Relaxed structures from a DFT study of SiMe3Cl adsorbed on hydroxylated anatase TiO2(001), with 4.7 terminal OH per nm²

They can include metastable forms and reference structures, such as a clean host or a free molecule. Learned potentials proposed many of the starting structures, and made any amorphous part.

A slab (C3ClH21O78SiTi36), relaxed in r2SCAN+rVV10 with the first 63 atoms held:
140
Lattice="11.3252 0 0 0 11.3252 0 0 0 33" pbc="T T F"
H 8.209 0.358 5
H 1.219 0.565 5.51
H 5.074 3.08 5.616
O 7.602 0.597 5.709
H 11.316 2.146 5.725
O 0.296 0.587 5.818
O 3.492 0.589 5.821
H 3.692 1.567 5.768
H 7.426 2.144 5.76
O 11.254 3.138 5.788
O 4.137 3.077 5.883
O 7.269 3.125 5.881
O 0.017 5.879 6.621
O 3.733 5.895 6.627
O 7.56 5.909 6.598
O 11.28 9.149 6.622
O 3.805 9.166 6.598
O 7.571 9.197 6.658
Ti 11.31 4.165 7.205
Ti 3.755 10.856 7.22
Ti 7.536 10.867 7.233
Ti 3.772 4.221 7.28
Ti 7.527 4.213 7.252
Ti 11.322 10.812 7.269
Ti -0.001 7.499 7.414
Ti 3.772 7.538 7.405
Ti 7.549 7.511 7.417
O 9.453 11.131 7.65
O 5.666 11.151 7.643
O 1.909 3.917 7.657
O 9.411 4.004 7.693
O 5.644 4.198 7.778
O 5.663 7.532 7.775
O 9.434 7.519 7.785
O 1.884 7.566 7.78
O 1.871 10.9 7.752
O 3.765 3.738 9.233
O 7.541 3.722 9.218
O 11.323 3.737 9.187
O 7.551 11.246 9.197
O 11.315 11.25 9.237
O 3.781 11.277 9.204
O 3.774 7.502 9.328
O 7.546 7.479 9.333
O 11.324 7.494 9.337
Ti 1.874 3.714 9.639
Ti 9.431 3.734 9.633
Ti 5.655 11.305 9.639
Ti 9.438 11.298 9.65
Ti 5.659 3.75 9.663
Ti 1.887 7.501 9.727
Ti 5.658 7.518 9.728
Ti 9.437 7.51 9.728
Ti 1.89 11.271 9.658
O 1.877 1.839 10.058
O 5.665 1.846 10.059
O 9.434 1.844 10.06
O 1.883 5.615 10.093
O 5.657 5.631 10.125
O 9.435 5.617 10.103
O 1.894 9.389 10.119
O 5.66 9.404 10.093
O 9.427 9.398 10.096
O 5.648 11.286 11.605
O 9.445 11.295 11.639
O 1.875 3.723 11.672
O 5.667 3.723 11.694
O 9.425 3.726 11.678
O 1.89 7.51 11.672
O 5.659 7.517 11.699
O 9.425 7.508 11.687
O 1.878 11.293 11.657
Ti 1.888 9.412 12.038
Ti 5.657 9.409 12.031
Ti 9.428 9.415 12.028
Ti 5.655 1.828 12.081
Ti 1.885 1.86 12.109
Ti 9.433 1.867 12.097
Ti 1.88 5.609 12.097
Ti 5.667 5.588 12.126
Ti 9.428 5.601 12.125
O 3.77 9.414 12.438
O 7.544 9.412 12.425
O 11.321 9.373 12.425
O 3.767 1.844 12.528
O 7.552 1.815 12.508
O 11.315 1.829 12.549
O 3.776 5.617 12.533
O 11.321 5.596 12.54
O 7.539 5.62 12.578
O 5.669 1.424 13.973
O 1.892 6.018 13.997
O 1.879 9.417 13.994
O 9.435 9.425 13.975
O 5.66 9.465 13.984
O 1.888 1.692 14.081
O 9.412 1.711 14.089
O 5.631 5.789 14.118
O 9.45 5.866 14.068
Ti 7.544 9.404 14.349
Ti 11.319 9.393 14.333
Ti 3.773 9.428 14.359
Ti 3.789 1.413 14.509
Ti 7.542 1.39 14.478
Ti 11.322 1.443 14.522
Ti 0.006 6.074 14.509
Ti 3.77 6.095 14.485
Ti 7.555 6.056 14.563
O 3.8 7.774 15.123
O 7.533 7.775 15.133
O 11.303 7.781 15.142
O 7.593 11.053 15.141
O 11.31 11.096 15.077
O 3.731 11.056 15.164
O 4.075 2.492 15.891
O 7.177 2.514 15.886
O 0.219 5.004 15.903
O 3.421 4.969 15.908
H 3.86 3.468 15.964
H 0.076 4.025 16.05
O 7.615 5.056 16.002
H 6.236 2.514 16.144
O 11.309 2.452 16.054
H 7.546 4.065 16.056
H 2.482 4.958 16.166
H 1.652 10.296 16.822
H 9.6 10.29 16.78
H 11.274 2.006 16.921
H 9.721 8.612 17.345
H 1.507 8.616 17.376
C 1.512 9.661 17.698
C 9.714 9.659 17.662
H 8.836 9.816 18.293
H 2.374 9.811 18.352
Si 11.264 10.073 18.598
Cl 11.259 0.844 18.87
H 11.245 8.247 20.233
C 11.246 9.338 20.302
H 0.798 9.64 20.875
H 10.355 9.641 20.855

A slab (C3ClH21O78SiTi36), relaxed in r2SCAN+rVV10 with the first 63 atoms held:
140
Lattice="11.3252 0 0 0 11.3252 0 0 0 33" pbc="T T F"
H 8.209 0.358 5
H 1.219 0.565 5.51
H 5.074 3.08 5.616
O 7.602 0.597 5.709
H 11.316 2.146 5.725
O 0.296 0.587 5.818
O 3.492 0.589 5.821
H 3.692 1.567 5.768
H 7.426 2.144 5.76
O 11.254 3.138 5.788
O 4.137 3.077 5.883
O 7.269 3.125 5.881
O 0.017 5.879 6.621
O 3.733 5.895 6.627
O 7.56 5.909 6.598
O 11.28 9.149 6.622
O 3.805 9.166 6.598
O 7.571 9.197 6.658
Ti 11.31 4.165 7.205
Ti 3.755 10.856 7.22
Ti 7.536 10.867 7.233
Ti 3.772 4.221 7.28
Ti 7.527 4.213 7.252
Ti 11.322 10.812 7.269
Ti -0.001 7.499 7.414
Ti 3.772 7.538 7.405
Ti 7.549 7.511 7.417
O 9.453 11.131 7.65
O 5.666 11.151 7.643
O 1.909 3.917 7.657
O 9.411 4.004 7.693
O 5.644 4.198 7.778
O 5.663 7.532 7.775
O 9.434 7.519 7.785
O 1.884 7.566 7.78
O 1.871 10.9 7.752
O 3.765 3.738 9.233
O 7.541 3.722 9.218
O 11.323 3.737 9.187
O 7.551 11.246 9.197
O 11.315 11.25 9.237
O 3.781 11.277 9.204
O 3.774 7.502 9.328
O 7.546 7.479 9.333
O 11.324 7.494 9.337
Ti 1.874 3.714 9.639
Ti 9.431 3.734 9.633
Ti 5.655 11.305 9.639
Ti 9.438 11.298 9.65
Ti 5.659 3.75 9.663
Ti 1.887 7.501 9.727
Ti 5.658 7.518 9.728
Ti 9.437 7.51 9.728
Ti 1.89 11.271 9.658
O 1.877 1.839 10.058
O 5.665 1.846 10.059
O 9.434 1.844 10.06
O 1.883 5.615 10.093
O 5.657 5.631 10.125
O 9.435 5.617 10.103
O 1.894 9.389 10.119
O 5.66 9.404 10.093
O 9.427 9.398 10.096
O 5.65 11.285 11.605
O 9.447 11.295 11.639
O 1.877 3.723 11.672
O 5.67 3.723 11.694
O 9.426 3.726 11.678
O 1.891 7.51 11.672
O 5.661 7.517 11.699
O 9.426 7.508 11.687
O 1.88 11.292 11.656
Ti 1.89 9.412 12.038
Ti 5.659 9.409 12.031
Ti 9.429 9.415 12.028
Ti 5.657 1.828 12.081
Ti 1.886 1.859 12.109
Ti 9.434 1.867 12.097
Ti 1.882 5.609 12.096
Ti 5.668 5.588 12.126
Ti 9.43 5.601 12.125
O 3.772 9.414 12.438
O 7.546 9.413 12.426
O 11.323 9.373 12.425
O 3.768 1.845 12.528
O 7.554 1.814 12.509
O 11.316 1.829 12.549
O 3.778 5.618 12.532
O 11.322 5.595 12.54
O 7.54 5.62 12.578
O 5.671 1.422 13.973
O 1.893 6.018 13.995
O 1.881 9.416 13.993
O 9.436 9.423 13.976
O 5.661 9.464 13.984
O 1.89 1.69 14.08
O 9.413 1.71 14.089
O 5.632 5.787 14.119
O 9.451 5.864 14.068
Ti 7.546 9.403 14.35
Ti 11.32 9.391 14.333
Ti 3.774 9.426 14.358
Ti 3.791 1.412 14.508
Ti 7.544 1.388 14.479
Ti 11.323 1.441 14.522
Ti 0.008 6.072 14.508
Ti 3.771 6.094 14.484
Ti 7.556 6.055 14.564
O 3.802 7.772 15.123
O 7.535 7.774 15.133
O 11.306 7.779 15.14
O 7.597 11.051 15.143
O 11.312 11.094 15.078
O 3.734 11.055 15.162
O 4.077 2.49 15.891
O 7.178 2.512 15.885
O 0.224 5.003 15.903
O 3.419 4.967 15.906
H 3.859 3.465 15.965
O 7.617 5.056 16.003
O 11.311 2.45 16.054
H 6.236 2.513 16.142
H 0.079 4.026 16.052
H 7.55 4.065 16.058
H 2.479 4.954 16.16
H 9.656 10.229 16.811
H 1.712 10.282 16.751
H 11.301 1.998 16.918
H 1.599 8.597 17.299
H 9.812 8.554 17.377
C 1.605 9.641 17.627
C 9.805 9.601 17.691
H 2.485 9.795 18.254
H 8.947 9.753 18.35
Si 0.056 10.035 18.575
Cl 0.029 0.805 18.846
H 0.126 8.211 20.212
C 0.107 9.302 20.279
H 0.999 9.622 20.82
H 10.556 9.588 20.863

A slab (C3ClH21O78SiTi36), relaxed in r2SCAN+rVV10 with the first 63 atoms held:
140
Lattice="11.3252 0 0 0 11.3252 0 0 0 33" pbc="T T F"
H 8.209 0.358 5
H 1.219 0.565 5.51
H 5.074 3.08 5.616
O 7.602 0.597 5.709
H 11.316 2.146 5.725
O 0.296 0.587 5.818
O 3.492 0.589 5.821
H 3.692 1.567 5.768
H 7.426 2.144 5.76
O 11.254 3.138 5.788
O 4.137 3.077 5.883
O 7.269 3.125 5.881
O 0.017 5.879 6.621
O 3.733 5.895 6.627
O 7.56 5.909 6.598
O 11.28 9.149 6.622
O 3.805 9.166 6.598
O 7.571 9.197 6.658
Ti 11.31 4.165 7.205
Ti 3.755 10.856 7.22
Ti 7.536 10.867 7.233
Ti 3.772 4.221 7.28
Ti 7.527 4.213 7.252
Ti 11.322 10.812 7.269
Ti -0.001 7.499 7.414
Ti 3.772 7.538 7.405
Ti 7.549 7.511 7.417
O 9.453 11.131 7.65
O 5.666 11.151 7.643
O 1.909 3.917 7.657
O 9.411 4.004 7.693
O 5.644 4.198 7.778
O 5.663 7.532 7.775
O 9.434 7.519 7.785
O 1.884 7.566 7.78
O 1.871 10.9 7.752
O 3.765 3.738 9.233
O 7.541 3.722 9.218
O 11.323 3.737 9.187
O 7.551 11.246 9.197
O 11.315 11.25 9.237
O 3.781 11.277 9.204
O 3.774 7.502 9.328
O 7.546 7.479 9.333
O 11.324 7.494 9.337
Ti 1.874 3.714 9.639
Ti 9.431 3.734 9.633
Ti 5.655 11.305 9.639
Ti 9.438 11.298 9.65
Ti 5.659 3.75 9.663
Ti 1.887 7.501 9.727
Ti 5.658 7.518 9.728
Ti 9.437 7.51 9.728
Ti 1.89 11.271 9.658
O 1.877 1.839 10.058
O 5.665 1.846 10.059
O 9.434 1.844 10.06
O 1.883 5.615 10.093
O 5.657 5.631 10.125
O 9.435 5.617 10.103
O 1.894 9.389 10.119
O 5.66 9.404 10.093
O 9.427 9.398 10.096
O 5.651 11.286 11.608
O 9.441 11.294 11.638
O 1.883 3.723 11.667
O 5.665 3.722 11.693
O 9.423 3.724 11.676
O 1.882 7.511 11.672
O 5.657 7.518 11.699
O 9.428 7.508 11.688
O 1.874 11.293 11.66
Ti 1.876 9.413 12.046
Ti 5.655 9.409 12.035
Ti 9.426 9.414 12.03
Ti 5.654 1.829 12.081
Ti 1.889 1.864 12.101
Ti 9.431 1.864 12.094
Ti 1.885 5.611 12.092
Ti 5.666 5.589 12.123
Ti 9.429 5.599 12.123
O 3.765 9.415 12.437
O 7.542 9.405 12.432
O 11.314 9.378 12.441
O 3.765 1.829 12.526
O 7.552 1.808 12.502
O 11.318 1.824 12.535
O 3.779 5.622 12.526
O 11.322 5.589 12.53
O 7.539 5.621 12.572
O 5.668 1.467 13.982
O 1.897 6.009 13.99
O 1.872 9.405 13.999
O 9.429 9.43 13.976
O 5.656 9.466 13.986
O 9.415 1.72 14.087
O 1.888 1.77 14.089
O 5.63 5.78 14.116
O 9.452 5.845 14.069
Ti 3.763 9.431 14.353
Ti 7.542 9.399 14.357
Ti 11.3 9.401 14.357
Ti 3.788 1.431 14.516
Ti 7.546 1.394 14.473
Ti 0.013 1.47 14.502
Ti 0.012 6.065 14.495
Ti 3.772 6.096 14.483
Ti 7.553 6.047 14.556
O 0.023 11.129 15.031
O 3.801 7.775 15.118
O 7.527 7.761 15.125
O 11.311 7.761 15.119
O 3.72 11.069 15.146
O 7.578 11.062 15.124
O 4.071 2.49 15.916
O 7.21 2.501 15.91
O 0.246 5.019 15.913
O 3.419 4.976 15.909
H 3.863 3.467 15.983
H 0.089 4.041 16.046
H 7.54 4.051 16.045
O 7.608 5.043 15.997
O 11.272 2.48 16.061
H 6.275 2.487 16.185
H 2.476 4.963 16.155
H 10.784 2.133 16.816
H 9.733 6.344 17.315
H 1.167 7.726 17.328
Cl 9.748 9.746 17.34
C 9.539 6.721 18.32
C 0.981 8.108 18.333
H 8.463 6.878 18.416
H 1.493 9.067 18.439
Si 10.484 8.277 18.656
H 9.835 5.941 19.027
H 1.424 7.41 19.047
C 10.156 8.937 20.364
H 9.089 9.098 20.525
H 10.671 9.885 20.528
H 10.508 8.227 21.118

A slab (C3ClH21O78SiTi36), relaxed in r2SCAN+rVV10 with the first 63 atoms held:
140
Lattice="11.3252 0 0 0 11.3252 0 0 0 33" pbc="T T F"
H 8.209 0.358 5
H 1.219 0.565 5.51
H 5.074 3.08 5.616
O 7.602 0.597 5.709
H 11.316 2.146 5.725
O 0.296 0.587 5.818
O 3.492 0.589 5.821
H 3.692 1.567 5.768
H 7.426 2.144 5.76
O 11.254 3.138 5.788
O 4.137 3.077 5.883
O 7.269 3.125 5.881
O 0.017 5.879 6.621
O 3.733 5.895 6.627
O 7.56 5.909 6.598
O 11.28 9.149 6.622
O 3.805 9.166 6.598
O 7.571 9.197 6.658
Ti 11.31 4.165 7.205
Ti 3.755 10.856 7.22
Ti 7.536 10.867 7.233
Ti 3.772 4.221 7.28
Ti 7.527 4.213 7.252
Ti 11.322 10.812 7.269
Ti -0.001 7.499 7.414
Ti 3.772 7.538 7.405
Ti 7.549 7.511 7.417
O 9.453 11.131 7.65
O 5.666 11.151 7.643
O 1.909 3.917 7.657
O 9.411 4.004 7.693
O 5.644 4.198 7.778
O 5.663 7.532 7.775
O 9.434 7.519 7.785
O 1.884 7.566 7.78
O 1.871 10.9 7.752
O 3.765 3.738 9.233
O 7.541 3.722 9.218
O 11.323 3.737 9.187
O 7.551 11.246 9.197
O 11.315 11.25 9.237
O 3.781 11.277 9.204
O 3.774 7.502 9.328
O 7.546 7.479 9.333
O 11.324 7.494 9.337
Ti 1.874 3.714 9.639
Ti 9.431 3.734 9.633
Ti 5.655 11.305 9.639
Ti 9.438 11.298 9.65
Ti 5.659 3.75 9.663
Ti 1.887 7.501 9.727
Ti 5.658 7.518 9.728
Ti 9.437 7.51 9.728
Ti 1.89 11.271 9.658
O 1.877 1.839 10.058
O 5.665 1.846 10.059
O 9.434 1.844 10.06
O 1.883 5.615 10.093
O 5.657 5.631 10.125
O 9.435 5.617 10.103
O 1.894 9.389 10.119
O 5.66 9.404 10.093
O 9.427 9.398 10.096
O 5.649 11.285 11.605
O 9.446 11.295 11.639
O 1.876 3.723 11.672
O 5.669 3.723 11.694
O 9.426 3.726 11.678
O 1.89 7.51 11.672
O 5.66 7.517 11.699
O 9.426 7.508 11.687
O 1.879 11.293 11.656
Ti 1.889 9.412 12.038
Ti 5.658 9.409 12.031
Ti 9.428 9.415 12.028
Ti 5.656 1.828 12.081
Ti 1.886 1.86 12.109
Ti 9.434 1.867 12.097
Ti 1.881 5.61 12.096
Ti 5.668 5.588 12.126
Ti 9.429 5.601 12.125
O 3.772 9.414 12.438
O 7.545 9.413 12.426
O 11.322 9.373 12.425
O 3.768 1.844 12.528
O 7.553 1.814 12.508
O 11.316 1.83 12.549
O 3.777 5.618 12.532
O 11.321 5.596 12.54
O 7.54 5.62 12.578
O 5.67 1.422 13.973
O 1.892 6.02 13.996
O 1.88 9.417 13.994
O 9.436 9.425 13.975
O 5.661 9.465 13.984
O 1.889 1.691 14.08
O 9.412 1.71 14.089
O 5.632 5.788 14.119
O 9.451 5.865 14.068
Ti 7.545 9.404 14.35
Ti 11.319 9.392 14.333
Ti 3.774 9.427 14.359
Ti 3.789 1.412 14.509
Ti 7.543 1.389 14.479
Ti 11.322 1.442 14.522
Ti 0.007 6.074 14.508
Ti 3.771 6.095 14.484
Ti 7.556 6.056 14.563
O 3.802 7.773 15.124
O 7.534 7.775 15.133
O 11.305 7.78 15.141
O 7.595 11.052 15.142
O 11.312 11.095 15.078
O 3.732 11.055 15.164
O 4.077 2.491 15.891
O 7.176 2.514 15.885
O 0.223 5.005 15.903
O 3.418 4.968 15.906
H 3.858 3.466 15.964
O 7.617 5.057 16.003
H 6.235 2.514 16.142
O 11.309 2.453 16.053
H 0.078 4.028 16.051
H 7.549 4.066 16.058
H 2.479 4.956 16.16
H 1.678 10.29 16.788
H 9.625 10.255 16.788
H 11.284 2.004 16.918
H 1.549 8.609 17.342
H 9.762 8.581 17.362
C 9.754 9.63 17.673
C 1.553 9.654 17.666
H 2.423 9.808 18.307
H 8.884 9.787 18.314
Si 11.314 10.059 18.585
Cl 11.297 0.83 18.851
H 0.011 8.24 20.23
C 0.003 9.331 20.292
H 0.887 9.644 20.849
H 10.444 9.629 20.858
